Relaxed structures: P-3m1 SrMg2Sb2(10-11) on R-3m Ba3V2O8(01-15)

3 cells of SrMg2Sb2(10-11) on 2 of Ba3V2O8(01-15), with [01-1-1] along [12-3-1]; the film is strained by +2.5% and −1.8% in the plane and +0.1% along its normal. The learned potential PET-MAD placed the film on the substrate, for up to three pairs of terminations. DFT then relaxed up to 6 Å on each side of the interface, with the rest of the substrate held and the rest of the film rigid, and the same atoms of each slab alone.

The interface (36 Ba, 42 Mg, 96 O, 42 Sb, 21 Sr and 24 V atoms), relaxed in r2SCAN+rVV10:
261
Lattice="2.8754 10.9198 0 -11.5015 0 0 0 0 57.6" pbc="T T F"
O -5.746 1.685 7.081
O 0.005 1.685 7.081
O -10.061 4.971 7.265
O -7.196 4.975 7.265
O -4.31 4.971 7.265
O -1.445 4.975 7.265
O -8.632 9.807 7.617
O -2.881 9.807 7.617
V -5.753 5.225 8.107
V -0.002 5.225 8.107
V -5.751 0.516 8.247
V 0 0.516 8.247
Ba -8.628 2.95 8.153
Ba -2.877 2.95 8.153
Ba -8.626 7.049 8.182
Ba -2.875 7.049 8.182
Ba -5.749 9.553 8.289
Ba 0.002 9.553 8.289
O -5.75 6.923 8.528
O 0 6.923 8.528
O -10.07 0.756 9.201
O -7.18 0.764 9.2
O -4.319 0.756 9.201
O -1.429 0.764 9.2
O -5.757 4.279 9.536
O -0.006 4.279 9.536
O -8.628 5.631 10.314
O -2.877 5.631 10.314
O -7.22 8.738 10.348
O -1.469 8.738 10.348
O -4.287 8.743 10.354
O 1.464 8.743 10.354
O -8.629 2.865 10.854
O -2.878 2.865 10.854
Ba -5.75 2.405 11.29
Ba 0 2.405 11.29
V -8.626 8.971 11.3
V -2.876 8.971 11.3
Ba -5.754 6.66 11.373
Ba -0.003 6.66 11.373
Ba -8.625 0.108 11.536
Ba -2.874 0.108 11.536
V -8.627 4.448 11.531
V -2.876 4.448 11.531
O -8.625 10.573 11.909
O -2.875 10.573 11.909
O -10.025 4.647 12.5
O -7.227 4.647 12.5
O -4.275 4.647 12.5
O -1.476 4.647 12.5
O -8.626 7.875 12.591
O -2.875 7.875 12.591
O -5.751 9.305 13.473
O 0 9.305 13.473
O -10.025 1.613 13.564
O -7.227 1.613 13.564
O -4.274 1.613 13.564
O -1.476 1.613 13.564
O -5.751 6.591 14.162
O 0 6.591 14.162
V -8.626 1.847 14.532
V -2.875 1.847 14.532
Ba -8.626 6.184 14.569
Ba -2.875 6.184 14.569
Ba -5.751 3.862 14.731
Ba 0 3.862 14.731
Ba -8.626 10.482 14.65
Ba -2.875 10.482 14.65
V -5.751 8.198 14.768
V 0 8.198 14.768
O -8.626 3.454 15.138
O -2.875 3.454 15.138
O -7.15 8.433 15.736
O -4.352 8.433 15.736
O -1.399 8.433 15.736
O 1.399 8.433 15.736
O -8.626 0.741 15.827
O -2.875 0.741 15.827
O -5.751 2.171 16.709
O 0 2.171 16.709
O -7.15 5.398 16.8
O -4.352 5.398 16.8
O -1.399 5.398 16.8
O 1.399 5.398 16.8
O -8.626 10.376 17.398
O -2.875 10.376 17.398
V -5.751 5.633 17.768
V 0 5.633 17.768
Ba -5.751 9.969 17.805
Ba 0 9.969 17.805
Ba -8.626 3.348 17.886
Ba -2.875 3.348 17.886
V -5.751 1.064 18.004
V 0 1.064 18.004
Ba -8.626 7.647 17.967
Ba -2.875 7.647 17.967
O -5.751 7.24 18.375
O 0 7.24 18.375
O -10.102 1.299 18.972
O -7.15 1.299 18.972
O -4.352 1.299 18.972
O -1.399 1.299 18.972
O -5.751 4.526 19.063
O 0 4.526 19.063
O -8.626 5.956 19.945
O -2.875 5.956 19.945
O -7.227 9.184 20.036
O -4.274 9.184 20.036
O -1.476 9.184 20.036
O 1.476 9.184 20.036
O -8.587 3.249 20.627
O -2.884 3.267 20.641
Ba -5.757 2.838 21.013
Ba -0.007 2.837 20.988
V -8.625 9.389 21.002
V -2.878 9.407 20.999
Ba 0.007 7.136 21.145
Ba -8.632 0.502 21.237
Ba -2.852 0.485 21.186
V -8.615 4.851 21.233
Ba -5.746 7.161 21.181
V -2.883 4.87 21.255
O -5.757 0.095 21.61
O -0.003 0.055 21.668
O -10.027 5.068 22.175
O -7.22 5.085 22.218
O -4.288 5.099 22.218
O -1.476 5.093 22.208
O -8.603 8.207 22.212
O -2.928 8.315 22.301
O -0.019 9.494 22.992
O -10.015 2.138 23.138
O -4.265 2.124 23.187
O -1.429 2.14 23.231
O -5.882 9.731 23.263
O -7.197 2.014 23.46
O 0.051 6.876 23.995
O -5.661 7.042 24.04
V -2.862 2.342 24.153
V -8.706 2.367 24.235
Ba -8.575 6.638 24.24
Ba -2.72 10.862 24.265
Ba -11.375 0.059 24.374
Ba -5.734 4.211 24.414
Ba -0.031 4.242 24.361
V 0.053 8.557 24.413
Ba -2.951 6.766 24.451
V -5.785 8.684 24.608
O -2.886 3.913 24.802
O -8.702 3.981 24.77
O -1.403 8.786 25.245
O 1.551 8.828 25.242
O -2.878 1.048 25.267
O -7.285 8.766 25.43
O -9.101 1.367 25.536
O -4.359 9.04 25.498
Mg -8.78 8.687 26.996
Mg -2.968 1.092 27.222
Sb -5.636 2.046 27.637
Sr -9.055 2.353 27.834
Sb -8.609 5.876 27.788
Sr -3.433 9.572 27.946
Sb -0.856 2.834 28.109
Mg -6.149 4.694 28.119
Sb 0.105 9.417 28.133
Sb -3.902 6.314 28.208
Sr -0.432 6.2 28.395
Sb -6.726 10.153 28.459
Mg -3.377 3.649 29.134
Mg -0.645 0.087 29.231
Mg -6.491 7.535 29.198
Mg -5.995 1.824 30.581
Mg -8.882 5.526 30.658
Mg -0.285 9.163 30.82
Sb -8.567 2.812 31.39
Sb 0.016 6.404 31.536
Sb -2.9 10.061 31.452
Sr -0.476 3.075 31.696
Sr -3.433 6.749 31.705
Sr -6.279 10.424 31.74
Sb -3.929 3.437 31.999
Sb -6.804 7.077 31.999
Sb 1.822 10.716 31.999
Mg -3.654 0.707 32.8
Mg -6.529 4.347 32.8
Mg 2.097 7.987 32.8
Mg -8.975 2.518 34.285
Mg -0.349 6.157 34.285
Mg -3.224 9.797 34.285
Sb -0.078 3.428 35.081
Sb -2.953 7.068 35.081
Sb -5.829 10.708 35.081
Sr -0.617 0.119 35.35
Sr -3.492 3.759 35.35
Sr -6.367 7.399 35.35
Sb -4.029 0.448 35.621
Sb -6.904 4.088 35.621
Sb 1.722 7.728 35.621
Mg -6.629 1.359 36.422
Mg -9.505 4.999 36.422
Mg -0.879 8.639 36.422
Mg -0.449 3.169 37.907
Mg -3.325 6.809 37.907
Mg -6.2 10.449 37.907
Sb -0.178 0.44 38.703
Sb -3.054 4.08 38.703
Sb -5.929 7.72 38.703
Sr -3.592 0.771 38.972
Sr -6.468 4.411 38.972
Sr -9.343 8.051 38.972
Sb -7.005 1.1 39.244
Sb -9.88 4.74 39.244
Sb -1.254 8.38 39.244
Mg -9.605 2.011 40.044
Mg -0.979 5.651 40.044
Mg -3.854 9.291 40.044
Mg -0.549 0.181 41.529
Mg -3.425 3.821 41.529
Mg -6.3 7.461 41.529
Sb -3.154 1.092 42.325
Sb -6.029 4.732 42.325
Sb -8.905 8.371 42.325
Sr -6.568 1.423 42.594
Sr -9.443 5.062 42.594
Sr -0.817 8.702 42.594
Sb -9.98 1.752 42.866
Sb -1.354 5.392 42.866
Sb -4.23 9.032 42.866
Mg -1.079 2.663 43.667
Mg -3.955 6.303 43.667
Mg -6.83 9.943 43.667
Mg -3.525 0.833 45.152
Mg -6.401 4.473 45.152
Mg -9.276 8.113 45.152
Sb -6.13 1.743 45.947
Sb -9.005 5.383 45.947
Sb -0.379 9.023 45.947
Sr -9.523 2.078 46.229
Sr -0.897 5.718 46.229
Sr -3.772 9.358 46.229
Sb -1.455 2.391 46.491
Sb -4.33 6.031 46.491
Sb -7.205 9.671 46.491
Mg -4.082 3.296 47.295
Mg -6.958 6.936 47.295
Mg 1.668 10.575 47.295
Mg -6.582 1.401 48.734
Mg -9.458 5.041 48.734
Mg -0.832 8.681 48.734
Sb -9.127 2.368 49.642
Sb -0.501 6.008 49.642
Sb -3.376 9.648 49.642
Sr -1.002 2.726 49.772
Sr -3.877 6.366 49.772
Sr -6.753 10.006 49.772
Sb -4.424 3.054 50.137
Sb -7.299 6.694 50.137
Sb 1.327 10.334 50.137
Mg -4.145 0.332 50.511
Mg -7.021 3.972 50.511
Mg 1.606 7.612 50.511

The strained slab of P-3m1 SrMg2Sb2(10-11) alone (42 Mg, 42 Sb and 21 Sr atoms), relaxed in r2SCAN+rVV10:
105
Lattice="2.8754 10.9198 0 -11.5015 0 0 0 0 38.4" pbc="T T F"
Mg -3.03 1.185 7.662
Mg -5.905 4.825 7.662
Mg -8.78 8.462 7.663
Sb -5.625 2.104 8.039
Sb -8.501 5.742 8.04
Sb 0.126 9.383 8.039
Sr -9.044 2.433 8.404
Sr -0.417 6.072 8.402
Sr -3.292 9.713 8.402
Sb -0.921 2.79 8.532
Sb -3.796 6.431 8.531
Sb -6.67 10.07 8.531
Mg -0.591 0.116 9.44
Mg -3.465 3.758 9.441
Mg -6.339 7.399 9.441
Mg -5.967 1.861 10.882
Mg -8.842 5.5 10.882
Mg -0.216 9.14 10.882
Sb -8.594 2.765 11.686
Sb 0.032 6.405 11.686
Sb -2.843 10.046 11.687
Sr -0.524 3.079 11.947
Sr -3.399 6.719 11.947
Sr -6.275 10.359 11.947
Sb -3.92 3.413 12.226
Sb -6.796 7.053 12.226
Sb 1.83 10.693 12.226
Mg -3.645 0.683 13.027
Mg -6.521 4.323 13.027
Mg -9.396 7.963 13.027
Mg -8.967 2.494 14.512
Mg -0.341 6.134 14.512
Mg -3.216 9.774 14.512
Sb -0.07 3.404 15.308
Sb -2.945 7.044 15.308
Sb -5.821 10.684 15.308
Sr -0.608 0.095 15.577
Sr -3.484 3.735 15.577
Sr -6.359 7.375 15.577
Sb -4.021 0.425 15.849
Sb -6.896 4.065 15.849
Sb 1.73 7.705 15.849
Mg -6.621 1.335 16.649
Mg -9.496 4.975 16.649
Mg -0.87 8.615 16.649
Mg -0.441 3.146 18.134
Mg -3.316 6.785 18.134
Mg -6.192 10.425 18.134
Sb -0.17 0.416 18.93
Sb -3.045 4.056 18.93
Sb -5.921 7.696 18.93
Sr -3.584 0.747 19.199
Sr -6.459 4.387 19.199
Sr -9.335 8.027 19.199
Sb -6.997 1.076 19.471
Sb -9.872 4.716 19.471
Sb -1.246 8.356 19.471
Mg -9.597 1.987 20.271
Mg -0.971 5.627 20.271
Mg -3.846 9.267 20.271
Mg -0.541 0.157 21.757
Mg -3.417 3.797 21.757
Mg -6.292 7.437 21.757
Sb -3.146 1.068 22.552
Sb -6.021 4.708 22.552
Sb -8.897 8.348 22.552
Sr -6.56 1.399 22.822
Sr -9.435 5.039 22.822
Sr -0.809 8.679 22.822
Sb -9.972 1.728 23.093
Sb -1.346 5.368 23.093
Sb -4.221 9.008 23.093
Mg -1.071 2.639 23.894
Mg -3.946 6.279 23.894
Mg -6.822 9.919 23.894
Mg -3.517 0.809 25.379
Mg -6.392 4.449 25.379
Mg -9.268 8.089 25.379
Sb -6.121 1.72 26.175
Sb -8.997 5.36 26.175
Sb -0.371 8.999 26.175
Sr -9.515 2.054 26.457
Sr -0.889 5.694 26.457
Sr -3.764 9.334 26.457
Sb -1.446 2.367 26.718
Sb -4.322 6.007 26.718
Sb -7.197 9.647 26.718
Mg -4.074 3.272 27.522
Mg -6.949 6.912 27.522
Mg 1.677 10.552 27.522
Mg -6.574 1.377 28.961
Mg -9.45 5.017 28.961
Mg -0.823 8.657 28.961
Sb -9.118 2.345 29.869
Sb -0.492 5.984 29.869
Sb -3.368 9.624 29.869
Sr -0.994 2.702 29.999
Sr -3.869 6.342 29.999
Sr -6.744 9.982 29.999
Sb -4.416 3.031 30.364
Sb -7.291 6.67 30.364
Sb 1.335 10.31 30.364
Mg -4.137 0.308 30.738
Mg -7.012 3.948 30.738
Mg 1.614 7.588 30.738
